Relaxed structures from a DFT study of Mn on Mo's site at the 1/2⟨111⟩ screw dislocation in Mo (Im-3m)

They can include metastable forms and reference structures, such as a clean host or a free molecule. Learned potentials proposed many of the starting structures, and made any amorphous part.

The defect in the dipole's cell (MnMo692, net moment 2.1 μB), relaxed in PBEsol with the first 510 atoms held:
693
Lattice="26.8772 -24.396 1.3538 26.8772 24.396 -1.3538 0 0 8.1315" pbc="T T T"
Mo 27.551 21.079 -1.038
Mo 14.741 12.197 -0.55
Mo 18.612 9.994 -0.378
Mo 18.611 14.401 -0.379
Mo 18.619 5.584 -0.28
Mo 22.465 7.778 -0.258
Mo 26.304 9.98 -0.275
Mo 22.466 12.197 -0.3
Mo 26.304 14.414 -0.275
Mo 22.464 16.616 -0.258
Mo 30.125 16.645 -0.294
Mo 30.104 3.303 -0.164
Mo 26.291 5.543 -0.197
Mo 26.291 18.851 -0.195
Mo 30.104 21.093 -0.162
Mo 18.591 1.157 -0.052
Mo 9.552 3.385 -0.087
Mo 22.445 3.35 -0.132
Mo 26.25 1.105 -0.048
Mo 26.25 23.29 -0.046
Mo 9.573 7.785 0.066
Mo 33.864 -3.379 0.217
Mo 18.54 -3.298 0.217
Mo 37.721 -1.165 0.218
Mo 14.756 -1.093 0.219
Mo 46.767 -3.369 0.291
Mo 13.46 5.582 0.335
Mo 13.452 9.99 0.295
Mo 42.921 -1.168 0.367
Mo 4.481 -1.073 0.375
Mo 50.574 -1.123 0.409
Mo 46.715 1.072 0.525
Mo 8.275 1.167 0.533
Mo 17.328 7.789 0.514
Mo 17.321 12.197 0.467
Mo 37.745 -9.991 0.606
Mo 37.737 -5.582 0.565
Mo 4.43 3.369 0.609
Mo 21.183 9.991 0.593
Mo 25.027 12.197 0.622
Mo 21.183 14.403 0.593
Mo 28.854 14.42 0.602
Mo 13.476 1.164 0.683
Mo 17.332 3.379 0.684
Mo 28.844 5.531 0.683
Mo 21.181 5.573 0.682
Mo 25.023 7.767 0.661
Mo 25.022 16.627 0.661
Mo 21.18 18.821 0.681
Mo 28.843 18.864 0.685
Mo 41.624 -7.786 0.834
Mo 10.882 -3.336 0.824
Mo 28.804 1.088 0.845
Mo 24.998 3.333 0.777
Mo 8.274 5.585 0.841
Mo 24.997 21.062 0.779
Mo 24.946 -1.106 0.948
Mo 21.143 1.14 0.86
Mo 28.752 -3.35 1.032
Mo 41.644 -3.385 0.987
Mo 32.605 -1.158 0.952
Mo 17.288 -1.068 1.019
Mo 24.905 -18.852 1.096
Mo 45.495 -5.585 1.072
Mo 24.905 -5.544 1.097
Mo 21.092 -3.304 1.065
Mo 12.16 3.405 1.129
Mo 12.16 7.783 1.13
Mo 32.578 -18.811 1.182
Mo 28.732 -16.617 1.158
Mo 24.893 -14.415 1.175
Mo 28.731 -12.198 1.2
Mo 24.893 -9.98 1.175
Mo 21.071 -7.75 1.196
Mo 28.732 -7.779 1.159
Mo 32.578 -5.584 1.18
Mo 49.321 -3.351 1.222
Mo 7.031 -1.067 1.238
Mo 32.585 -14.402 1.279
Mo 32.585 -9.994 1.279
Mo 36.428 -3.385 1.264
Mo 45.468 -1.158 1.301
Mo 16.033 9.992 1.327
Mo 16.033 14.403 1.326
Mo 36.455 -12.198 1.45
Mo 36.449 -7.785 1.418
Mo 13.438 -3.337 1.432
Mo 3.176 1.141 1.397
Mo 49.269 1.088 1.41
Mo 16.046 5.584 1.418
Mo 19.9 7.787 1.502
Mo 23.747 9.985 1.53
Mo 19.897 12.197 1.456
Mo 27.58 12.197 1.513
Mo 23.747 14.409 1.53
Mo 19.899 16.607 1.502
Mo 31.394 18.871 1.538
Mo 40.328 -9.991 1.648
Mo 10.846 1.166 1.581
Mo 6.988 3.379 1.576
Mo 19.891 3.368 1.649
Mo 23.737 5.558 1.61
Mo 27.576 7.757 1.552
Mo 27.576 16.637 1.553
Mo 23.736 18.836 1.611
Mo 40.336 -5.583 1.687
Mo 31.358 1.073 1.729
Mo 16.045 1.166 1.726
Mo 27.551 3.316 1.671
Mo 27.551 21.079 1.672
Mo 27.5 -23.273 1.845
Mo 27.5 -1.123 1.845
Mo 23.697 1.122 1.766
Mo 23.645 -21.079 1.938
Mo 44.204 -7.79 1.866
Mo 23.645 -3.317 1.94
Mo 35.151 -1.167 1.885
Mo 19.838 -1.074 1.882
Mo 10.861 5.582 1.923
Mo 27.46 -18.837 2
Mo 27.46 -5.559 2.001
Mo 31.305 -3.369 1.962
Mo 44.208 -3.379 2.035
Mo 5.78 -3.297 2.04
Mo 40.35 -1.167 2.029
Mo 9.564 -1.092 2.039
Mo 23.621 -16.638 2.058
Mo 31.297 -16.608 2.109
Mo 27.449 -14.409 2.081
Mo 23.616 -12.198 2.098
Mo 27.449 -9.986 2.081
Mo 23.62 -7.758 2.059
Mo 31.297 -7.788 2.109
Mo 19.802 -5.525 2.075
Mo 15.989 -3.308 2.129
Mo 31.3 -12.198 2.155
Mo 35.15 -5.585 2.193
Mo 1.927 -1.089 2.201
Mo 48.02 -1.142 2.214
Mo 14.747 7.785 2.193
Mo 14.741 12.197 2.161
Mo 35.164 -14.403 2.285
Mo 35.163 -9.993 2.284
Mo 51.823 1.105 2.303
Mo 5.729 1.157 2.31
Mo 14.768 3.384 2.347
Mo 18.612 9.994 2.332
Mo 18.611 14.401 2.332
Mo 47.969 3.303 2.419
Mo 18.619 5.584 2.431
Mo 26.304 9.98 2.436
Mo 22.466 12.197 2.411
Mo 26.304 14.414 2.436
Mo 30.125 16.645 2.417
Mo 39.037 -12.198 2.483
Mo 39.036 -7.784 2.481
Mo 39.037 -3.406 2.482
Mo 12.159 -1.109 2.486
Mo 30.104 3.303 2.546
Mo 26.291 5.543 2.514
Mo 22.465 7.778 2.452
Mo 22.464 16.616 2.452
Mo 26.291 18.851 2.515
Mo 30.104 21.093 2.549
Mo 9.552 3.385 2.624
Mo 22.445 3.35 2.579
Mo 26.25 1.105 2.663
Mo 18.591 1.157 2.659
Mo 26.25 23.29 2.665
Mo 26.199 -21.062 2.832
Mo 42.922 -5.586 2.769
Mo 8.331 -3.307 2.838
Mo 26.198 -3.333 2.834
Mo 22.392 -1.089 2.766
Mo 30.053 -1.141 2.751
Mo 9.573 7.785 2.777
Mo 22.353 -18.865 2.926
Mo 30.016 -18.822 2.929
Mo 26.174 -16.628 2.949
Mo 26.174 -7.768 2.95
Mo 30.016 -5.574 2.929
Mo 22.352 -5.531 2.928
Mo 33.864 -3.379 2.928
Mo 18.54 -3.298 2.928
Mo 37.721 -1.165 2.929
Mo 14.756 -1.093 2.93
Mo 30.013 -14.404 3.018
Mo 26.17 -12.198 2.989
Mo 22.342 -9.975 3.01
Mo 30.013 -9.992 3.018
Mo 46.767 -3.369 3.001
Mo 13.46 5.582 3.046
Mo 13.452 9.99 3.005
Mo 33.869 -16.606 3.099
Mo 33.875 -12.198 3.144
Mo 33.869 -7.79 3.097
Mo 42.921 -1.168 3.078
Mo 4.481 -1.073 3.086
Mo 50.574 -1.123 3.12
Mo 46.715 1.072 3.236
Mo 8.275 1.167 3.243
Mo 17.328 7.789 3.224
Mo 17.321 12.197 3.178
Mo 37.745 -14.406 3.317
Mo 37.745 -9.991 3.316
Mo 37.737 -5.582 3.276
Mo 4.43 3.369 3.32
Mo 21.183 9.991 3.303
Mo 25.027 12.197 3.332
Mo 21.183 14.403 3.303
Mo 28.854 14.42 3.313
Mo 13.476 1.164 3.394
Mo 17.332 3.379 3.394
Mo 28.844 5.531 3.393
Mo 21.181 5.573 3.393
Mo 25.023 7.767 3.371
Mo 25.022 16.627 3.372
Mo 21.18 18.821 3.392
Mo 28.844 18.864 3.396
Mo 41.624 -7.786 3.545
Mo 10.882 -3.336 3.535
Mo 24.998 3.333 3.488
Mo 24.997 21.062 3.489
Mo 21.143 1.14 3.571
Mo 28.804 1.088 3.556
Mo 8.274 5.585 3.552
Mo 28.753 -21.045 3.743
Mo 28.752 -3.35 3.743
Mo 41.644 -3.385 3.697
Mo 32.605 -1.158 3.663
Mo 17.288 -1.068 3.73
Mo 24.946 -1.106 3.658
Mo 24.905 -18.852 3.806
Mo 45.495 -5.585 3.782
Mo 24.905 -5.544 3.808
Mo 21.092 -3.304 3.775
Mo 12.16 3.405 3.839
Mo 12.16 7.783 3.84
Mo 32.578 -18.811 3.893
Mo 28.732 -16.617 3.869
Mo 24.893 -14.415 3.885
Mo 28.731 -12.198 3.911
Mo 24.893 -9.98 3.886
Mo 21.071 -7.75 3.906
Mo 28.732 -7.779 3.869
Mo 32.578 -5.584 3.891
Mo 49.321 -3.351 3.932
Mo 7.031 -1.067 3.949
Mo 32.585 -14.402 3.989
Mo 32.585 -9.994 3.989
Mo 36.429 -3.385 3.975
Mo 45.468 -1.158 4.011
Mo 16.033 9.992 4.037
Mo 16.033 14.403 4.036
Mo 36.449 -7.785 4.129
Mo 13.438 -3.337 4.143
Mo 3.176 1.141 4.108
Mo 49.269 1.088 4.12
Mo 16.046 5.584 4.129
Mo 36.455 -12.198 4.161
Mo 19.9 7.787 4.213
Mo 23.747 9.985 4.24
Mo 19.897 12.197 4.166
Mo 27.58 12.197 4.223
Mo 23.747 14.409 4.24
Mo 19.899 16.607 4.212
Mo 31.394 18.871 4.248
Mo 10.846 1.166 4.292
Mo 6.988 3.379 4.286
Mo 23.737 5.558 4.321
Mo 27.576 7.757 4.262
Mo 27.576 16.637 4.264
Mo 23.736 18.836 4.321
Mo 40.328 -9.991 4.359
Mo 40.336 -5.583 4.398
Mo 31.358 1.073 4.439
Mo 16.045 1.166 4.437
Mo 27.551 3.316 4.381
Mo 19.891 3.368 4.359
Mo 27.551 21.079 4.383
Mo 23.697 1.122 4.476
Mo 27.5 -23.273 4.556
Mo 23.645 -21.079 4.649
Mo 44.204 -7.79 4.576
Mo 35.151 -1.167 4.596
Mo 19.838 -1.074 4.593
Mo 27.5 -1.123 4.556
Mo 10.861 5.582 4.634
Mo 27.46 -18.837 4.71
Mo 27.46 -5.559 4.711
Mo 31.305 -3.369 4.673
Mo 44.209 -3.379 4.746
Mo 23.645 -3.317 4.651
Mo 40.351 -1.167 4.739
Mo 9.564 -1.092 4.749
Mo 23.621 -16.638 4.768
Mo 31.297 -16.608 4.82
Mo 27.449 -14.409 4.792
Mo 23.616 -12.198 4.809
Mo 27.449 -9.986 4.792
Mo 23.62 -7.758 4.77
Mo 31.297 -7.788 4.819
Mo 19.802 -5.525 4.785
Mo 5.78 -3.298 4.751
Mo 15.989 -3.308 4.839
Mo 31.3 -12.198 4.865
Mo 35.15 -5.585 4.903
Mo 1.927 -1.089 4.911
Mo 48.02 -1.142 4.924
Mo 14.747 7.785 4.903
Mo 14.741 12.197 4.871
Mo 35.164 -14.403 4.996
Mo 35.163 -9.993 4.995
Mo 51.823 1.105 5.013
Mo 5.729 1.157 5.021
Mo 18.612 9.994 5.043
Mo 18.611 14.401 5.042
Mo 47.969 3.303 5.129
Mo 14.768 3.384 5.058
Mo 18.619 5.584 5.141
Mo 26.304 9.98 5.146
Mo 22.466 12.197 5.121
Mo 26.304 14.414 5.146
Mo 30.125 16.645 5.127
Mo 39.037 -12.198 5.193
Mo 39.036 -7.784 5.192
Mo 39.037 -3.406 5.193
Mo 12.159 -1.109 5.196
Mo 26.291 5.543 5.224
Mo 22.465 7.778 5.163
Mo 22.464 16.616 5.163
Mo 26.291 18.851 5.226
Mo 30.104 3.303 5.257
Mo 9.552 3.385 5.334
Mo 22.445 3.35 5.289
Mo 30.104 21.093 5.259
Mo 26.25 1.105 5.373
Mo 18.591 1.157 5.369
Mo 26.25 23.29 5.375
Mo 26.199 -21.062 5.543
Mo 42.922 -5.586 5.48
Mo 8.331 -3.307 5.549
Mo 26.198 -3.333 5.544
Mo 22.392 -1.089 5.476
Mo 30.053 -1.141 5.462
Mo 9.573 7.785 5.487
Mo 22.353 -18.865 5.636
Mo 30.016 -18.822 5.64
Mo 30.016 -5.574 5.639
Mo 22.352 -5.531 5.639
Mo 33.864 -3.379 5.638
Mo 18.54 -3.298 5.638
Mo 37.721 -1.164 5.639
Mo 14.756 -1.093 5.64
Mo 26.174 -16.628 5.66
Mo 30.013 -14.404 5.729
Mo 26.17 -12.198 5.7
Mo 22.342 -9.975 5.72
Mo 30.013 -9.992 5.729
Mo 26.174 -7.768 5.661
Mo 46.767 -3.369 5.712
Mo 13.452 9.99 5.716
Mo 33.869 -16.606 5.809
Mo 33.869 -7.79 5.808
Mo 42.921 -1.168 5.788
Mo 4.481 -1.073 5.796
Mo 50.574 -1.123 5.83
Mo 13.46 5.582 5.756
Mo 33.875 -12.198 5.854
Mo 46.715 1.072 5.946
Mo 17.328 7.789 5.935
Mo 17.321 12.197 5.888
Mo 37.745 -14.406 6.027
Mo 37.745 -9.991 6.027
Mo 37.737 -5.582 5.986
Mo 8.275 1.167 5.954
Mo 4.43 3.369 6.03
Mo 21.183 9.991 6.014
Mo 25.027 12.197 6.043
Mo 21.183 14.403 6.014
Mo 28.854 14.42 6.024
Mo 13.476 1.164 6.105
Mo 17.332 3.379 6.105
Mo 28.844 5.531 6.104
Mo 21.181 5.573 6.103
Mo 25.023 7.767 6.082
Mo 25.022 16.627 6.083
Mo 21.18 18.821 6.103
Mo 28.844 18.864 6.107
Mo 10.882 -3.336 6.245
Mo 24.998 3.333 6.198
Mo 24.997 21.062 6.2
Mo 41.624 -7.786 6.255
Mo 21.143 1.14 6.281
Mo 28.804 1.088 6.266
Mo 8.274 5.585 6.262
Mo 41.644 -3.385 6.408
Mo 32.605 -1.158 6.374
Mo 17.288 -1.068 6.44
Mo 24.946 -1.106 6.369
Mo 28.753 -21.045 6.454
Mo 24.905 -18.852 6.517
Mo 45.495 -5.585 6.493
Mo 24.905 -5.544 6.518
Mo 28.752 -3.35 6.453
Mo 21.092 -3.304 6.486
Mo 32.578 -18.811 6.603
Mo 28.732 -16.617 6.579
Mo 24.893 -14.415 6.596
Mo 28.731 -12.198 6.621
Mo 24.893 -9.98 6.596
Mo 21.071 -7.75 6.617
Mo 28.732 -7.779 6.58
Mo 32.578 -5.584 6.601
Mo 49.321 -3.351 6.643
Mo 12.16 3.405 6.55
Mo 12.16 7.783 6.551
Mo 32.585 -14.402 6.7
Mo 32.585 -9.994 6.7
Mo 36.428 -3.385 6.685
Mo 45.468 -1.158 6.722
Mo 7.031 -1.067 6.659
Mo 16.033 9.992 6.748
Mo 16.033 14.403 6.747
Mo 36.449 -7.785 6.839
Mo 3.176 1.141 6.819
Mo 49.269 1.088 6.83
Mo 16.046 5.584 6.839
Mo 36.455 -12.198 6.871
Mo 13.438 -3.337 6.854
Mo 19.9 7.787 6.924
Mo 19.897 12.197 6.877
Mo 27.58 12.197 6.934
Mo 19.899 16.607 6.923
Mo 10.846 1.166 7.003
Mo 6.988 3.379 6.997
Mo 23.737 5.558 7.032
Mo 27.576 7.757 6.973
Mo 23.747 9.985 6.951
Mo 23.747 14.409 6.951
Mo 27.576 16.637 6.974
Mo 23.736 18.836 7.032
Mo 31.394 18.871 6.959
Mo 40.328 -9.991 7.069
Mo 40.336 -5.583 7.108
Mo 31.358 1.073 7.149
Mo 16.045 1.166 7.148
Mo 27.551 3.316 7.092
Mo 19.891 3.368 7.07
Mo 23.697 1.122 7.187
Mo 27.5 -23.273 7.266
Mo 44.204 -7.79 7.287
Mo 35.152 -1.167 7.306
Mo 19.838 -1.074 7.304
Mo 27.5 -1.123 7.266
Mo 10.861 5.582 7.345
Mo 23.645 -21.079 7.359
Mo 27.46 -18.837 7.421
Mo 27.46 -5.559 7.421
Mo 31.305 -3.369 7.383
Mo 23.645 -3.317 7.361
Mo 40.351 -1.167 7.449
Mo 23.621 -16.638 7.479
Mo 31.297 -16.608 7.53
Mo 27.449 -14.409 7.502
Mo 23.616 -12.198 7.519
Mo 27.449 -9.986 7.502
Mo 23.62 -7.758 7.48
Mo 31.297 -7.788 7.529
Mo 19.802 -5.525 7.496
Mo 44.209 -3.379 7.457
Mo 5.78 -3.297 7.462
Mo 15.989 -3.308 7.55
Mo 9.564 -1.092 7.46
Mo 31.3 -12.198 7.575
Mo 35.15 -5.585 7.614
Mo 1.927 -1.089 7.622
Mo 48.02 -1.142 7.634
Mo 14.747 7.785 7.614
Mo 35.164 -14.403 7.705
Mo 35.163 -9.993 7.705
Mo 51.823 1.105 7.724
Mo 5.729 1.157 7.732
Mo 47.969 3.303 7.84
Mo 14.768 3.384 7.769
Mo 39.037 -12.198 7.903
Mo 39.036 -7.784 7.902
Mo 39.037 -3.406 7.904
Mo 12.159 -1.109 7.907
Mo 42.922 -5.586 8.191
Mo 22.392 -1.089 8.187
Mo 30.053 -1.141 8.172
Mo 26.199 -21.062 8.253
Mo 22.353 -18.865 8.346
Mo 30.016 -5.574 8.349
Mo 22.352 -5.531 8.349
Mo 8.33 -3.307 8.26
Mo 26.198 -3.333 8.254
Mo 30.016 -18.822 8.35
Mo 26.174 -16.628 8.37
Mo 30.013 -14.404 8.439
Mo 26.17 -12.198 8.41
Mo 22.342 -9.975 8.43
Mo 30.013 -9.992 8.439
Mo 26.174 -7.768 8.371
Mo 33.869 -16.606 8.519
Mo 33.869 -7.79 8.518
Mo 33.875 -12.198 8.564
Mo 37.745 -14.406 8.737
Mo 28.753 -21.045 9.164
Mo 37.764 12.185 -0.618
Mo 33.948 9.977 -0.442
Mo 33.947 14.416 -0.443
Mo 30.127 7.75 -0.295
Mo 30.129 12.197 -0.336
Mo 44.127 5.53 -0.098
Mo 40.314 3.342 0.075
Mo 40.292 7.802 0.13
Mo 40.294 12.166 0.144
Mo 36.504 9.982 0.343
Mo 36.49 5.546 0.412
Mo 36.489 14.412 0.352
Mo 14.706 -5.547 0.492
Mo 32.674 7.751 0.539
Mo 32.674 12.196 0.497
Mo 32.673 16.645 0.54
Mo 28.855 9.975 0.602
Mo 10.888 -7.776 0.749
Mo 36.442 1.093 0.682
Mo 32.658 3.298 0.684
Mo 46.678 5.525 0.718
Mo 42.864 3.31 0.771
Mo 42.851 7.762 0.917
Mo 7.067 -5.529 0.997
Mo 39.037 1.111 1.125
Mo 39.035 5.565 1.126
Mo 39.033 9.985 1.117
Mo 21.071 -16.645 1.193
Mo 21.068 -12.198 1.237
Mo 17.249 -14.42 1.342
Mo 17.249 -9.98 1.343
Mo 17.252 -5.529 1.259
Mo 35.22 7.761 1.338
Mo 35.219 12.195 1.306
Mo 35.219 16.634 1.337
Mo 31.402 9.973 1.449
Mo 31.402 14.421 1.45
Mo 13.432 -7.776 1.505
Mo 35.21 3.311 1.484
Mo 31.396 5.525 1.537
Mo 41.631 1.093 1.572
Mo 45.416 3.298 1.57
Mo 9.614 -5.546 1.764
Mo 41.577 5.556 1.841
Mo 41.578 9.981 1.9
Mo 37.766 7.777 2.107
Mo 37.765 12.19 2.094
Mo 19.793 -14.423 2.161
Mo 19.795 -9.975 2.162
Mo 37.76 3.341 2.179
Mo 15.975 -12.202 2.304
Mo 15.978 -7.763 2.275
Mo 33.952 9.976 2.267
Mo 33.947 14.417 2.268
Mo 44.164 1.068 2.372
Mo 33.946 5.53 2.353
Mo 30.127 7.75 2.416
Mo 30.129 12.197 2.374
Mo 12.159 -9.996 2.481
Mo 12.16 -5.558 2.483
Mo 33.909 1.068 2.592
Mo 44.127 5.53 2.613
Mo 40.314 3.341 2.785
Mo 40.308 7.776 2.859
Mo 40.308 12.19 2.874
Mo 22.341 -14.42 3.008
Mo 18.522 -16.646 3.07
Mo 18.521 -12.199 3.114
Mo 18.524 -7.752 3.073
Mo 36.496 5.557 3.125
Mo 36.496 9.982 3.067
Mo 36.495 14.402 3.065
Mo 14.706 -5.547 3.202
Mo 32.675 7.751 3.25
Mo 32.675 12.196 3.207
Mo 14.701 -9.995 3.256
Mo 28.856 9.975 3.312
Mo 32.673 16.645 3.25
Mo 36.442 1.094 3.392
Mo 32.658 3.299 3.395
Mo 46.678 5.525 3.428
Mo 10.887 -7.775 3.46
Mo 42.864 3.311 3.481
Mo 42.854 7.761 3.629
Mo 7.067 -5.529 3.707
Mo 39.038 1.111 3.834
Mo 39.037 5.565 3.84
Mo 21.07 -16.646 3.904
Mo 21.067 -12.198 3.947
Mo 39.041 9.985 3.85
Mo 17.252 -5.53 3.97
Mo 35.222 12.194 4.018
Mo 35.219 16.634 4.047
Mo 17.245 -14.42 4.054
Mo 17.249 -9.98 4.054
Mo 35.223 7.762 4.05
Mo 13.432 -7.776 4.216
Mo 35.21 3.311 4.194
Mo 31.396 5.525 4.247
Mo 31.404 9.973 4.16
Mo 31.402 14.421 4.16
Mo 41.632 1.093 4.282
Mo 45.416 3.298 4.28
Mo 9.614 -5.546 4.474
Mo 41.583 5.546 4.554
Mo 41.569 9.981 4.624
Mo 37.781 7.803 4.836
Mo 37.78 12.166 4.823
Mo 19.794 -14.423 4.871
Mo 19.795 -9.974 4.873
Mo 37.76 3.342 4.889
Mo 15.978 -12.201 5.016
Mo 15.978 -7.763 4.985
Mo 33.947 9.976 4.979
Mo 33.947 14.417 4.979
Mo 44.164 1.067 5.083
Mo 33.947 5.53 5.064
Mo 30.126 7.75 5.126
Mo 30.129 12.197 5.085
Mo 12.16 -9.995 5.194
Mo 12.161 -5.558 5.193
Mo 33.909 1.068 5.302
Mo 44.128 5.53 5.324
Mo 40.314 3.342 5.497
Mo 40.31 7.783 5.572
Mo 40.31 12.185 5.586
Mo 22.342 -14.42 5.719
Mo 18.523 -16.645 5.781
Mo 18.522 -12.199 5.825
Mo 18.523 -7.751 5.783
Mo 36.493 5.552 5.831
Mo 36.502 9.982 5.779
Mo 36.493 14.407 5.772
Mo 14.706 -5.547 5.913
Mo 32.676 12.196 5.917
Mo 14.707 -9.985 5.97
Mo 32.676 7.751 5.959
Mo 28.855 9.975 6.023
Mo 32.673 16.645 5.961
Mo 36.442 1.094 6.103
Mo 32.658 3.298 6.105
Mo 46.678 5.525 6.139
Mo 10.888 -7.776 6.171
Mo 42.865 3.309 6.193
Mo 42.85 7.762 6.34
Mo 7.067 -5.529 6.418
Mo 39.038 1.112 6.545
Mo 39.036 5.567 6.549
Mn 39.037 9.987 6.549
Mo 21.07 -16.645 6.615
Mo 21.067 -12.198 6.658
Mo 17.253 -5.529 6.68
Mo 35.222 12.193 6.726
Mo 17.249 -14.42 6.763
Mo 17.249 -9.98 6.765
Mo 35.223 7.762 6.758
Mo 35.219 16.635 6.757
Mo 13.432 -7.777 6.927
Mo 35.209 3.31 6.904
Mo 31.402 9.973 6.87
Mo 31.402 14.421 6.871
Mo 41.632 1.093 6.993
Mo 45.416 3.298 6.991
Mo 31.396 5.525 6.958
Mo 9.614 -5.546 7.185
Mo 41.58 5.552 7.266
Mo 41.572 9.982 7.32
Mo 37.764 7.783 7.526
Mo 19.794 -14.423 7.582
Mo 19.795 -9.975 7.583
Mo 37.76 3.342 7.6
Mo 15.974 -12.203 7.727
Mo 15.978 -7.762 7.696
Mo 44.164 1.068 7.793
Mo 33.946 5.53 7.774
Mo 12.16 -9.998 7.903
Mo 12.16 -5.558 7.904
Mo 33.909 1.068 8.013
Mo 22.342 -14.42 8.429
Mo 18.521 -16.645 8.492
Mo 18.521 -12.2 8.536
Mo 18.523 -7.752 8.494
Mo 14.704 -9.99 8.681
